Relaxed crystal structures

Gd3GaS6 (Cmc21), relaxed in PBE:
{"group": "Cmc2_1", "cell": {"a": 10.807, "b": 13.459, "c": 6.531}, "sites": [["Gd", "8b", 0.1851, 0.4, 0], ["Gd", "4a", 0, 0.0998, 0.9172], ["Ga", "4a", 0, 0.6993, 0.0399], ["S", "8b", 0.165, 0.7658, 0.2158], ["S", "8b", 0.1619, 0.0272, 0.2083], ["S", "4a", 0, 0.7165, 0.6913], ["S", "4a", 0, 0.5402, 0.1831]]}

EuGa2Te4 (I422), relaxed in PBE:
{"group": "I422", "cell": {"a": 8.233, "c": 6.748}, "sites": [["Eu", "2a", 0, 0, 0], ["Ga", "4c", 0, 0.5, 0], ["Te", "8j", 0.1786, 0.6786, 0.25]]}

Eu2GdGaS5 (P-1), relaxed in PBE:
{"group": "P-1", "cell": {"a": 6.787, "b": 8.028, "c": 9.029, "alpha": 103.28, "beta": 100.69, "gamma": 107.4}, "sites": [["Eu", "2i", 0.1081, 0.4696, 0.2841], ["Eu", "2i", 0.1305, 0.9787, 0.271], ["Gd", "2i", 0.4979, 0.235, 0.9969], ["Ga", "2i", 0.3313, 0.3736, 0.6768], ["S", "2i", -0.008, 0.7542, 0.5031], ["S", "2i", 0.1864, 0.9019, 0.9354], ["S", "2i", 0.1983, 0.4012, 0.9078], ["S", "2i", 0.53, 0.6667, 0.6945], ["S", "2i", 0.5353, 0.1952, 0.6911]]}

Eu3Ga2As4 (C2/c), relaxed in PBE:
{"group": "C2/c", "cell": {"a": 13.328, "b": 10.439, "c": 6.726, "beta": 88.25}, "sites": [["Eu", "8f", 0.1222, 0.1242, 0.5225], ["Eu", "4e", 0, 0.3996, 0.25], ["Ga", "8f", 0.2961, 0.1219, 0.0878], ["As", "8f", 0.1116, 0.1727, 1.0242], ["As", "8f", 0.347, 0.0897, 0.4378]]}

Gd2GaAsS2 (P-3m1), relaxed in PBE:
{"group": "P-3m1", "cell": {"a": 4.093, "c": 10.391}, "sites": [["Gd", "2d", "1/3", "2/3", 0.3312], ["Ga", "1a", 0, 0, 0], ["As", "1b", 0, 0, 0.5], ["S", "2d", "1/3", "2/3", 0.8102]]}

Gd3GaS6 (P21/c), relaxed in PBE:
{"group": "P2_1/n", "cell": {"a": 6.505, "b": 7.043, "c": 9.879, "beta": 93.75}, "sites": [["Gd", "4e", 0.9599, 0.0999, 0.2636], ["Gd", "2c", 0, 0.5, 0], ["Ga", "2b", 0.5, 0, 0], ["S", "4e", 0.1484, 0.4514, 0.2623], ["S", "4e", 0.6683, 0.3044, 0.0696], ["S", "4e", 0.1972, 0.172, 0.9224]]}

Mn2Ga2S5 (P-3m1), relaxed in PBE:
{"group": "P-3m1", "cell": {"a": 3.7, "c": 16.218}, "sites": [["Mn", "2d", "1/3", "2/3", 0.4082], ["Ga", "2d", "1/3", "2/3", 0.8093], ["S", "1b", 0, 0, 0.5], ["S", "2d", "1/3", "2/3", 0.6723], ["S", "2d", "1/3", "2/3", 0.1275]]}

Gd3GaS6 (Pnnm), relaxed in PBE:
{"group": "Pnnm", "cell": {"a": 9.132, "b": 12.406, "c": 3.826}, "sites": [["Gd", "2a", 0, 0, 0], ["Gd", "4g", 0.2508, 0.254, 0], ["Ga", "2d", 0, 0.5, 0.5], ["S", "4g", 0.0596, 0.6387, 0], ["S", "4g", 0.2685, 0.9141, 0], ["S", "4g", 0.4404, 0.6509, 0]]}
